Relaxed structures from a DFT study of randomly placed interstitial H atoms in MoSi2 (I4/mmm); 3.2 per 100 lattice sites

They can include metastable forms, forms that only their symmetry keeps from distorting, and reference structures, such as a clean host or a free molecule. Many lattices were held, and may come from another functional. Learned potentials proposed many of the starting structures, and made any amorphous part.

A periodic cell (6 H, 63 Mo and 126 Si atoms), relaxed in PBEsol with the lattice free:
195
Lattice="-11.2073 4.8028 3.9133 6.4037 9.6079 7.8221 1.6034 8.0061 -11.7347" pbc="T T T"
Si 1.598 8.01 -9.111
Si -4.827 11.076 -9.139
Si -1.571 11.226 -9.104
Si 1.598 11.224 -9.112
Mo 0.009 6.403 -7.823
Mo -3.198 9.607 -7.835
Mo 0.004 9.611 -7.825
Mo 3.2 9.614 -7.825
Mo -6.404 12.81 -7.81
Si -1.589 8.004 -6.536
Si 1.601 8.012 -6.532
Si -8.013 11.189 -6.514
Si -4.795 11.188 -6.519
Si -1.597 11.203 -6.535
Si 1.602 11.217 -6.536
Si -3.196 6.413 -5.223
Si 0.004 6.412 -5.205
Si -6.413 9.586 -5.215
Si -3.196 9.599 -5.208
Si 0.009 9.611 -5.205
Si 3.179 9.626 -5.188
Si -6.407 12.826 -5.21
Si -3.208 12.816 -5.218
Si 0.011 12.808 -5.22
Si 3.205 12.81 -5.204
Si 0.004 16.011 -5.21
Si 3.211 15.994 -5.224
Si 6.408 15.998 -5.208
Mo -1.595 4.808 -3.919
Mo 1.593 4.808 -3.912
Mo -4.803 8.006 -3.914
Mo -1.599 8.012 -3.915
Mo 1.599 8.012 -3.912
Mo -8.009 11.207 -3.913
Mo -4.796 11.204 -3.919
Mo -1.604 11.201 -3.918
Mo 1.6 11.212 -3.911
Mo 4.801 11.211 -3.91
Mo -4.803 14.415 -3.913
Mo -1.601 14.417 -3.918
Mo 1.602 14.411 -3.912
Mo 4.809 14.407 -3.913
Mo -1.597 17.606 -3.913
Mo 8.003 17.611 -3.908
H -3.2 4.798 -3.007
H -6.403 11.213 -3.002
H -1.604 12.811 -3.008
H 3.205 17.576 -3.013
Si -0.023 3.219 -2.635
Si 0.004 6.416 -2.622
Si -3.195 6.549 -2.588
Si -6.414 9.461 -2.583
Si -9.612 9.603 -2.617
Si -3.197 9.612 -2.619
Si 0.007 9.61 -2.621
Si 3.209 9.605 -2.618
Si -3.348 12.814 -2.58
Si 0.145 12.806 -2.583
Si 3.215 12.798 -2.615
Si -6.419 12.963 -2.577
Si 3.214 15.851 -2.582
Si -6.409 16.028 -2.619
Si -3.203 16.017 -2.623
Si -0.002 16.006 -2.622
Si 6.409 16.002 -2.62
Si -4.823 4.805 -1.28
Si -1.573 4.817 -1.279
Si 1.599 4.825 -1.29
Si -8.036 7.988 -1.28
Si -4.803 8.006 -1.267
Si -1.57 8.026 -1.279
Si 1.606 8.009 -1.288
Si -8.031 11.211 -1.272
Si -4.796 11.188 -1.26
Si -1.594 11.191 -1.274
Si 1.62 11.182 -1.275
Si 4.808 11.201 -1.287
Si -1.602 14.43 -1.273
Si 1.594 14.415 -1.262
Si 4.837 14.388 -1.275
Si -4.796 14.45 -1.263
Si -4.802 17.605 -1.289
Si -1.606 17.596 -1.291
Si 1.586 17.597 -1.278
Si 4.834 17.608 -1.277
Si -1.612 20.66 -1.331
Mo -3.194 3.202 -0.013
Mo -0.001 3.207 0.001
Mo -6.405 6.409 0.01
Mo -3.198 6.41 -0.01
Mo 0.002 6.409 0
Mo 3.203 6.405 -0.002
Mo -6.408 9.607 -0.008
Mo -3.198 9.609 -0.001
Mo 0.004 9.609 0.002
Mo 3.207 9.605 0.001
Mo -6.405 12.814 -0.008
Mo -3.203 12.811 -0.008
Mo 0.003 12.809 -0.007
Mo 3.206 12.808 0.001
Mo -3.201 16.013 0.003
Mo 0 16.015 0.002
Mo 3.21 16.009 -0.009
Mo -3.203 19.207 0.002
Mo -0.002 19.209 0.003
Si -1.597 1.61 1.293
Si -8.009 4.805 1.26
Si -4.774 4.816 1.275
Si -1.599 4.818 1.291
Si 1.599 4.82 1.293
Si -8.011 8.045 1.27
Si -4.774 8.028 1.284
Si -1.596 8.009 1.294
Si 1.606 8.008 1.292
Si -8.005 11.219 1.293
Si -4.801 11.216 1.295
Si -1.599 11.21 1.293
Si 1.602 11.207 1.291
Si 4.806 11.201 1.287
Si -4.804 14.405 1.297
Si -1.601 14.406 1.295
Si 1.602 14.407 1.292
Si 4.809 14.408 1.288
Si -4.805 17.599 1.294
Si -1.612 17.601 1.295
Si 1.608 17.603 1.288
Si -3.195 6.416 2.619
Si 0.002 6.41 2.621
Si 3.201 6.406 2.618
Si -9.61 6.553 2.585
Si -6.4 6.567 2.579
Si -6.401 9.628 2.621
Si -3.195 9.616 2.623
Si -0.001 9.604 2.618
Si 3.202 9.602 2.616
Si -6.402 12.811 2.624
Si -3.2 12.809 2.622
Si -0.002 12.805 2.618
Si 3.203 12.795 2.601
Si 6.405 12.804 2.613
Si -3.205 16.001 2.623
Si -0.005 16.01 2.619
Si -3.207 19.202 2.625
H -9.612 4.795 3.002
H -6.398 4.829 3.003
Mo -4.801 4.807 3.913
Mo -1.606 4.809 3.911
Mo 1.597 4.806 3.911
Mo -8.008 8.011 3.914
Mo -4.803 8.011 3.911
Mo -1.602 8.007 3.91
Mo 1.602 8.006 3.911
Mo -4.8 11.209 3.91
Mo -1.598 11.21 3.911
Mo 1.601 11.208 3.91
Mo 4.805 11.208 3.909
Mo -4.8 14.407 3.913
Mo -1.597 14.411 3.914
Mo 1.596 14.413 3.907
Mo -4.798 17.606 3.915
Mo -1.603 17.61 3.913
Si -9.615 6.427 5.222
Si -6.401 6.433 5.217
Si -3.2 6.416 5.197
Si -0.001 6.409 5.195
Si 3.201 6.401 5.195
Si -6.402 9.621 5.203
Si -3.197 9.614 5.199
Si -0.004 9.603 5.191
Si 3.204 9.594 5.194
Si 3.203 12.662 5.233
Si -6.403 12.807 5.202
Si -3.203 12.808 5.2
Si -0.007 12.808 5.199
Si -3.205 16.001 5.201
Si -0.006 16.003 5.204
Si -8.013 8.021 6.534
Si -4.801 8.018 6.529
Si -4.802 11.207 6.527
Si -1.606 11.21 6.523
Si 1.575 11.201 6.522
Si 4.83 11.198 6.538
Si -4.801 14.402 6.528
Si -1.608 14.41 6.529
Mo -6.407 9.602 7.821
Mo -0.003 9.598 7.816
Mo 3.216 9.604 7.817
Mo -6.404 12.805 7.822
Mo -3.202 12.801 7.832
Mo 0.001 12.803 7.832
Mo -3.208 16.013 7.835
Si -4.831 11.185 9.096
Si -1.606 11.172 9.086
Si 1.643 11.334 9.133
Si -4.828 14.403 9.094

A periodic cell (6 H, 63 Mo and 126 Si atoms), relaxed in PBEsol with the lattice free:
195
Lattice="-11.2101 4.7991 3.913 6.4073 9.6042 7.8229 -1.5986 8.0021 -11.7355" pbc="T T T"
Si -1.6 8.005 -9.115
Si -8.011 11.206 -9.117
Si -4.803 11.205 -9.116
Si -1.601 11.199 -9.111
Mo -6.406 9.605 -7.824
Mo -3.203 9.605 -7.822
Mo 0.002 9.608 -7.821
Mo -3.201 12.801 -7.822
Mo 0.004 12.803 -7.822
Si -4.816 8.027 -6.553
Si -1.599 8.026 -6.549
Si -11.211 11.21 -6.534
Si -8.009 11.22 -6.537
Si -4.801 11.213 -6.54
Si -1.599 11.206 -6.534
Si -1.607 14.394 -6.524
Si 1.611 14.386 -6.51
Si -3.345 6.397 -5.248
Si 0.155 6.408 -5.24
Si -9.631 9.629 -5.199
Si -6.399 9.625 -5.21
Si -3.188 9.607 -5.221
Si 0.01 9.61 -5.204
Si -9.614 12.812 -5.206
Si -6.408 12.812 -5.206
Si -3.199 12.806 -5.204
Si 0.008 12.808 -5.201
Si -9.602 15.991 -5.2
Si -6.395 15.998 -5.2
Si -3.202 15.998 -5.197
Si 0.001 16.001 -5.189
Si 3.213 16.004 -5.194
H -1.601 6.403 -4.813
Mo -1.596 4.795 -3.907
Mo -8.004 8.002 -3.924
Mo -4.805 7.991 -3.916
Mo -1.601 8.01 -3.895
Mo -11.204 11.208 -3.898
Mo -8.007 11.209 -3.912
Mo -4.804 11.207 -3.913
Mo -1.596 11.204 -3.912
Mo 1.61 11.206 -3.909
Mo -8.003 14.406 -3.911
Mo -4.802 14.397 -3.911
Mo -1.599 14.399 -3.91
Mo 1.61 14.404 -3.911
H -4.835 9.601 -3.008
Si 0.02 3.204 -2.611
Si -6.416 6.39 -2.62
Si -3.231 6.367 -2.615
Si 0.023 6.376 -2.617
Si -9.597 9.581 -2.632
Si -6.568 9.604 -2.579
Si -3.079 9.642 -2.596
Si 0.016 9.633 -2.63
Si -9.592 12.836 -2.634
Si -6.405 12.813 -2.623
Si -3.201 12.813 -2.624
Si 0.012 12.81 -2.627
Si 3.213 12.812 -2.625
Si -9.602 16.006 -2.619
Si -6.396 16.002 -2.621
Si -3.203 16.006 -2.626
Si 0.006 16.007 -2.625
Si 3.208 16.01 -2.621
Si -4.815 4.785 -1.284
Si -1.604 4.785 -1.284
Si -11.194 8.003 -1.285
Si -8.017 7.969 -1.276
Si -4.818 7.975 -1.276
Si -1.734 7.969 -1.312
Si 1.766 8.005 -1.326
Si -8.011 11.236 -1.279
Si -4.813 11.225 -1.276
Si -1.587 11.228 -1.284
Si 1.617 11.206 -1.295
Si -7.999 14.412 -1.29
Si -4.806 14.405 -1.295
Si -1.6 14.398 -1.312
Si 1.611 14.407 -1.299
Si -7.994 17.604 -1.287
Si -4.8 17.612 -1.293
Si -1.6 17.621 -1.311
Si 1.608 17.61 -1.298
Si -4.805 20.813 -1.29
H 0.019 8.011 -0.901
Mo -0.001 0.004 0.003
Mo -3.206 3.199 0.001
Mo 0.001 3.203 0.001
Mo -9.608 6.401 0.002
Mo -6.406 6.394 -0.002
Mo -3.208 6.391 0
Mo -0.001 6.393 0.003
Mo -9.6 9.599 0.002
Mo -6.407 9.598 -0.01
Mo -3.202 9.602 -0.01
Mo 0 9.611 0.016
Mo 3.214 9.61 0.019
Mo -9.602 12.808 0.017
Mo -6.405 12.805 0.004
Mo -3.206 12.803 -0.001
Mo 0.002 12.801 -0.002
Mo 3.21 12.805 -0.001
Mo -6.395 16.007 0.001
Mo -3.206 16.004 -0.005
Mo 0.008 16.002 -0.006
Mo 3.202 16.006 0.01
Mo -6.399 19.208 0.002
Mo -3.202 19.21 -0.001
H -1.598 16.003 0.901
Si -1.602 1.602 1.292
Si -8.011 4.797 1.294
Si -4.815 4.79 1.295
Si -1.609 4.787 1.296
Si 1.586 4.775 1.286
Si -7.997 7.99 1.297
Si -4.811 7.993 1.293
Si -1.635 7.974 1.3
Si 1.595 7.972 1.285
Si -7.982 11.173 1.286
Si -4.811 11.198 1.291
Si -1.625 11.215 1.285
Si 1.593 11.234 1.269
Si -1.604 14.258 1.325
Si -7.979 14.436 1.282
Si -4.803 14.407 1.289
Si 1.592 14.382 1.273
Si 4.813 14.393 1.272
Si -4.804 17.614 1.287
Si -1.606 17.752 1.32
Si 3.375 9.767 2.545
Si 3.212 6.25 2.588
Si -9.605 6.397 2.628
Si -6.406 6.394 2.624
Si -3.21 6.388 2.627
Si -0.01 6.385 2.628
Si -9.596 9.589 2.626
Si -6.4 9.591 2.623
Si -3.215 9.594 2.622
Si -0.145 9.6 2.592
Si -6.394 12.803 2.62
Si -3.229 12.789 2.635
Si 0.016 12.787 2.637
Si 3.212 12.817 2.621
Si -6.398 16.008 2.615
Si -3.225 16.001 2.629
Si 0.01 15.999 2.628
Si -6.401 19.215 2.618
H 3.196 8.008 3.019
H 1.614 9.592 3.015
Mo -8.01 4.801 3.914
Mo -4.807 4.798 3.912
Mo -8.003 8 3.914
Mo -4.799 7.996 3.909
Mo -1.602 7.998 3.912
Mo 1.584 7.984 3.932
Mo -8.001 11.193 3.923
Mo -4.801 11.196 3.911
Mo -1.603 11.202 3.913
Mo 1.611 11.201 3.914
Mo 4.819 11.22 3.919
Mo -4.802 14.404 3.913
Mo -1.602 14.398 3.901
Mo 1.601 14.394 3.91
Mo -4.792 17.612 3.908
Si -9.611 6.4 5.204
Si -6.405 6.4 5.201
Si -3.207 6.396 5.204
Si -6.374 9.573 5.196
Si -3.201 9.596 5.206
Si -0.019 9.601 5.228
Si 3.219 9.614 5.243
Si -6.366 12.779 5.185
Si -3.203 12.803 5.207
Si -0.014 12.802 5.212
Si 3.207 12.8 5.213
Si -3.193 16.001 5.199
Si -6.346 16.058 5.175
Si -4.794 11.195 6.537
Si -1.607 11.202 6.54
Si 1.597 11.203 6.544
Si 4.812 11.207 6.543
Si -4.783 14.406 6.535
Si -1.603 14.398 6.537
Mo -6.399 9.603 7.827
Mo -3.203 9.601 7.824
Mo -0.002 9.603 7.825
Mo 3.205 9.604 7.825
Mo -6.405 12.811 7.824
Mo -3.21 12.804 7.824
Mo -0.005 12.802 7.823
Si -4.795 11.198 9.119
Si -1.605 11.206 9.113
Si 1.602 11.206 9.113
Si -4.796 14.409 9.123

A periodic cell (6 H, 63 Mo and 126 Si atoms), relaxed in PBEsol with the lattice free:
195
Lattice="-4.8018 -4.8015 11.7285 -9.6095 9.6071 -0.0008 -6.4033 -9.6034 -7.8196" pbc="T T T"
Mo -12.808 -3.199 -7.817
Mo -16.009 0.003 -7.82
Si -8.008 -8.001 -6.528
Si -11.213 -4.808 -6.523
Si -14.408 -1.6 -6.525
Si -9.61 -6.405 -5.199
Si -6.415 -6.406 -5.203
Si -12.81 -3.203 -5.198
Si -9.61 -3.206 -5.194
Si -16.016 0.003 -5.202
Si -12.834 -0.013 -5.186
Mo -8.008 -8.005 -3.913
Mo -14.408 -4.796 -3.902
Mo -11.206 -4.8 -3.908
Mo -8.007 -4.803 -3.909
Mo -4.808 -4.802 -3.9
Mo -14.411 -1.597 -3.911
Mo -11.205 -1.594 -3.911
Mo -8.006 -1.598 -3.909
Mo -14.415 1.604 -3.913
Mo -11.207 1.606 -3.921
Si -9.606 -9.602 -2.63
Si -12.787 -6.401 -2.637
Si -9.61 -6.404 -2.623
Si -6.428 -6.428 -2.635
Si -16.029 -3.183 -2.639
Si -12.782 -3.181 -2.634
Si -9.609 -3.197 -2.62
Si -6.435 -3.178 -2.625
Si -3.355 -3.169 -2.592
Si -16.013 0.005 -2.628
Si -12.804 0.006 -2.621
Si -9.608 0.001 -2.617
Si -6.412 0.007 -2.617
Si -12.81 3.177 -2.635
Si -9.586 3.174 -2.629
Si -11.21 -8 -1.298
Si -8.007 -8 -1.298
Si -11.203 -4.8 -1.292
Si -8.022 -4.804 -1.292
Si -4.964 -4.824 -1.319
Si -14.402 -4.657 -1.335
Si -17.603 -1.592 -1.314
Si -14.404 -1.584 -1.299
Si -11.204 -1.59 -1.29
Si -8.012 -1.592 -1.285
Si -4.826 -1.567 -1.275
Si -1.598 -1.574 -1.273
Si -14.41 1.602 -1.295
Si -11.202 1.598 -1.291
Si -8.002 1.596 -1.282
Si -4.808 1.6 -1.283
Si -11.06 4.777 -1.314
Si -7.98 4.778 -1.277
H -14.408 -6.41 -0.9
H -12.815 4.806 -0.905
Mo -9.608 -9.6 -0.006
Mo -16.015 -6.397 0.004
Mo -12.808 -6.403 0.013
Mo -9.608 -6.407 0.009
Mo -6.407 -6.408 0.002
Mo -16.01 -3.195 -0.005
Mo -12.807 -3.195 -0.003
Mo -9.606 -3.196 -0.001
Mo -6.405 -3.199 -0.001
Mo -3.203 -3.192 -0.007
Mo -16.011 0.006 -0.004
Mo -12.808 0.01 -0.003
Mo -9.606 0.006 0.002
Mo -6.408 0.002 0.004
Mo -3.206 -0.003 0.001
Mo -12.809 3.202 -0.001
Mo -9.603 3.2 0.003
Mo -6.405 3.199 0.005
Mo -3.206 3.201 0.001
Mo -9.603 6.406 -0.012
H -9.613 -11.205 0.898
Si -11.354 -11.213 1.328
Si -14.431 -8.041 1.293
Si -11.209 -8.026 1.275
Si -7.996 -8.021 1.276
Si -17.61 -4.791 1.288
Si -14.416 -4.764 1.288
Si -11.2 -4.771 1.274
Si -7.993 -4.774 1.277
Si -4.813 -4.796 1.305
Si -17.473 -1.59 1.318
Si -14.393 -1.588 1.282
Si -11.202 -1.589 1.288
Si -8.011 -1.592 1.292
Si -4.81 -1.597 1.296
Si -1.597 -1.598 1.293
Si -14.405 1.606 1.286
Si -11.198 1.601 1.293
Si -8.001 1.598 1.298
Si -4.804 1.6 1.294
Si -11.191 4.809 1.304
Si -8.003 4.803 1.296
Si -12.827 -9.59 2.636
Si -9.61 -9.58 2.632
Si -16.021 -6.403 2.626
Si -12.955 -6.405 2.586
Si -9.466 -6.393 2.581
Si -6.394 -6.397 2.618
Si -19.219 -3.22 2.632
Si -15.999 -3.226 2.616
Si -12.801 -3.197 2.615
Si -9.603 -3.192 2.619
Si -6.405 -3.194 2.621
Si -3.199 -3.197 2.618
Si -15.99 0.04 2.613
Si -12.798 0.011 2.615
Si -9.604 0.002 2.62
Si -6.407 0.002 2.62
Si -3.205 -0.001 2.616
Si -12.803 3.209 2.618
Si -9.6 3.201 2.621
Si -6.407 3.2 2.622
Si -9.601 6.409 2.617
H -11.218 -6.401 3.008
Mo -11.206 -11.201 3.9
Mo -14.412 -8.002 3.912
Mo -11.208 -8.007 3.915
Mo -8.005 -8.001 3.911
Mo -17.607 -4.794 3.911
Mo -14.407 -4.797 3.91
Mo -11.21 -4.796 3.911
Mo -8.006 -4.8 3.908
Mo -4.801 -4.801 3.906
Mo -17.615 -1.593 3.896
Mo -14.404 -1.597 3.904
Mo -11.214 -1.604 3.907
Mo -8.006 -1.602 3.911
Mo -4.803 -1.603 3.907
Mo -1.6 -1.599 3.905
Mo -14.406 1.607 3.91
Mo -11.21 1.604 3.909
Mo -8.007 1.598 3.921
Mo -4.804 1.599 3.91
Mo -11.206 4.808 3.904
H -16.012 -1.596 4.804
Si -12.816 -9.612 5.207
Si -9.61 -9.61 5.203
Si -16.012 -6.411 5.207
Si -12.821 -6.405 5.218
Si -9.6 -6.392 5.212
Si -6.399 -6.385 5.196
Si -16.012 -3.339 5.243
Si -19.22 -3.197 5.2
Si -12.807 -3.196 5.2
Si -9.604 -3.195 5.198
Si -6.401 -3.2 5.195
Si -3.199 -3.199 5.188
Si -12.798 0.003 5.195
Si -9.631 -0.017 5.184
Si -6.383 -0.014 5.183
Si -16.002 0.148 5.236
Si -12.8 3.216 5.192
Si -9.626 3.204 5.181
Si -11.215 -8.006 6.534
Si -8.04 -7.99 6.527
Si -14.387 -4.811 6.544
Si -11.212 -4.794 6.532
Si -8.014 -4.793 6.526
Si -4.796 -4.797 6.521
Si -17.639 -1.6 6.54
Si -14.379 -1.6 6.54
Si -11.204 -1.609 6.529
Si -8.009 -1.614 6.526
Si -4.814 -1.607 6.51
Si -8.012 1.452 6.485
Si -14.367 1.623 6.523
Si -11.205 1.602 6.527
Si -11.199 4.81 6.519
Mo -9.611 -6.395 7.817
Mo -6.402 -6.395 7.815
Mo -12.805 -3.2 7.819
Mo -9.606 -3.202 7.819
Mo -6.403 -3.207 7.817
Mo -16.006 0 7.812
Mo -12.803 0.002 7.82
Mo -9.611 -0.002 7.819
Mo -6.406 -0.004 7.819
Mo -12.798 3.216 7.817
Mo -12.806 6.401 7.813
H -16.018 1.607 8.718
Si -8.012 -4.795 9.109
Si -4.801 -4.798 9.107
Si -11.203 -1.61 9.112
Si -8.018 -1.608 9.112
Si -14.252 1.626 9.137
Si -11.199 1.598 9.113
Si -9.614 -0.008 10.448
Si -6.422 -3.225 10.455
Si -12.79 3.225 10.453
